Relaxed structures from a DFT study of the reaction RuCp2* → Ru(cyclo[CCHCHCHCH])(Cp)* + H* on Ru(0001) precovered with 10.1 H per nm²

They can include metastable forms and reference structures, such as a clean host or a free molecule. Learned potentials proposed many of the starting structures, and made any amorphous part.

A slab (H16Ru100), relaxed in rev-vdW-DF2 with the first 50 atoms held:
116
Lattice="13.5531 0 0 -6.7765 11.7373 0 0 0 27.5" pbc="T T F"
Ru 0 1.565 6
Ru 2.711 1.565 6
Ru 5.421 1.565 6
Ru 8.132 1.565 6
Ru 10.842 1.565 6
Ru -1.355 3.912 6
Ru 1.355 3.912 6
Ru 4.066 3.912 6
Ru 6.777 3.912 6
Ru 9.487 3.912 6
Ru -2.711 6.26 6
Ru 0 6.26 6
Ru 2.711 6.26 6
Ru 5.421 6.26 6
Ru 8.132 6.26 6
Ru -4.066 8.607 6
Ru -1.355 8.607 6
Ru 1.355 8.607 6
Ru 4.066 8.607 6
Ru 6.776 8.607 6
Ru -5.421 10.955 6
Ru -2.711 10.955 6
Ru 0 10.955 6
Ru 2.711 10.955 6
Ru 5.421 10.955 6
Ru 1.355 0.782 8.138
Ru 4.066 0.782 8.138
Ru 6.777 0.782 8.138
Ru 9.487 0.782 8.138
Ru 12.198 0.782 8.138
Ru 0 3.13 8.138
Ru 2.711 3.13 8.138
Ru 5.421 3.13 8.138
Ru 8.132 3.13 8.138
Ru 10.843 3.13 8.138
Ru -1.355 5.477 8.138
Ru 1.355 5.477 8.138
Ru 4.066 5.477 8.138
Ru 6.777 5.477 8.138
Ru 9.487 5.477 8.138
Ru -2.711 7.825 8.138
Ru 0 7.825 8.138
Ru 2.711 7.825 8.138
Ru 5.421 7.825 8.138
Ru 8.132 7.825 8.138
Ru -4.066 10.172 8.138
Ru -1.355 10.172 8.138
Ru 1.355 10.172 8.138
Ru 4.066 10.172 8.138
Ru 6.777 10.172 8.138
Ru 2.712 1.564 10.244
Ru 0.003 1.568 10.261
Ru 5.422 1.561 10.262
Ru 8.133 1.565 10.256
Ru 10.843 1.567 10.258
Ru -1.356 3.913 10.269
Ru 1.354 3.909 10.261
Ru 4.064 3.917 10.269
Ru 6.781 3.909 10.277
Ru 9.491 3.909 10.259
Ru -2.706 6.258 10.259
Ru -0.002 6.259 10.258
Ru 2.705 6.263 10.263
Ru 5.427 6.26 10.267
Ru 8.137 6.257 10.27
Ru -4.061 8.605 10.277
Ru -1.354 8.606 10.257
Ru 1.354 8.604 10.268
Ru 4.067 8.607 10.25
Ru 6.779 8.603 10.267
Ru -5.426 10.954 10.269
Ru -2.707 10.956 10.262
Ru 0.008 10.95 10.266
Ru 2.713 10.958 10.268
Ru 5.416 10.958 10.263
Ru -0.029 3.147 12.326
Ru 10.857 3.133 12.326
Ru -1.35 5.464 12.327
Ru 1.362 0.796 12.364
Ru 4.043 0.796 12.358
Ru 6.775 0.802 12.386
Ru 9.504 0.792 12.363
Ru 12.204 0.799 12.358
Ru 2.702 3.117 12.364
Ru 5.418 3.128 12.362
Ru 8.171 3.129 12.367
Ru 1.345 5.464 12.358
Ru 4.065 5.458 12.356
Ru 6.763 5.486 12.393
Ru 9.524 5.457 12.366
Ru -2.69 7.791 12.367
Ru 0 7.806 12.363
Ru 2.732 7.839 12.364
Ru 5.4 7.838 12.363
Ru 8.118 7.832 12.393
Ru 4.064 10.147 12.364
Ru -4.066 10.176 12.362
Ru -1.373 10.165 12.386
Ru 1.367 10.165 12.366
Ru 6.793 10.183 12.356
H -0.002 0.04 13.426
H 5.408 0.008 13.413
H 8.142 0.013 13.409
H 10.848 0.029 13.419
H 6.784 2.33 13.425
H 2.675 4.676 13.426
H 5.403 4.697 13.433
H 8.178 4.677 13.417
H -4.027 7.011 13.417
H 1.333 7.023 13.419
H 6.757 7.054 13.438
H -2.692 9.393 13.425
H -0.006 9.374 13.409
H 8.121 9.405 13.433
H 2.688 1.578 13.47
H 4.076 8.602 13.486
